Relaxed crystal structures

NdPt3Al2 (P6/mmm), relaxed in r2SCAN:
{"group": "P6/mmm", "cell": {"a": 5.589, "c": 3.949}, "sites": [["Nd", "1a", 0, 0, 0], ["Pt", "3g", 0.5, 0, 0.5], ["Al", "2c", "1/3", "2/3", 0]]}

BaPt3Au2 (P6/mmm), relaxed in r2SCAN:
{"group": "P6/mmm", "cell": {"a": 5.613, "c": 4.466}, "sites": [["Ba", "1a", 0, 0, 0], ["Pt", "3g", 0.5, 0, 0.5], ["Au", "2c", "1/3", "2/3", 0]]}

KPt3Ga2 (P6/mmm), relaxed in r2SCAN:
{"group": "P6/mmm", "cell": {"a": 5.718, "c": 3.892}, "sites": [["K", "1a", 0, 0, 0], ["Pt", "3g", 0.5, 0, 0.5], ["Ga", "2c", "1/3", "2/3", 0]]}

NdPt3Ga2 (P6/mmm), relaxed in r2SCAN:
{"group": "P6/mmm", "cell": {"a": 5.578, "c": 3.999}, "sites": [["Nd", "1a", 0, 0, 0], ["Pt", "3g", 0.5, 0, 0.5], ["Ga", "2c", "1/3", "2/3", 0]]}

BaPt3In2 (P6/mmm), relaxed in r2SCAN:
{"group": "P6/mmm", "cell": {"a": 5.934, "c": 4.273}, "sites": [["Ba", "1a", 0, 0, 0], ["Pt", "3g", 0.5, 0, 0.5], ["In", "2c", "1/3", "2/3", 0]]}
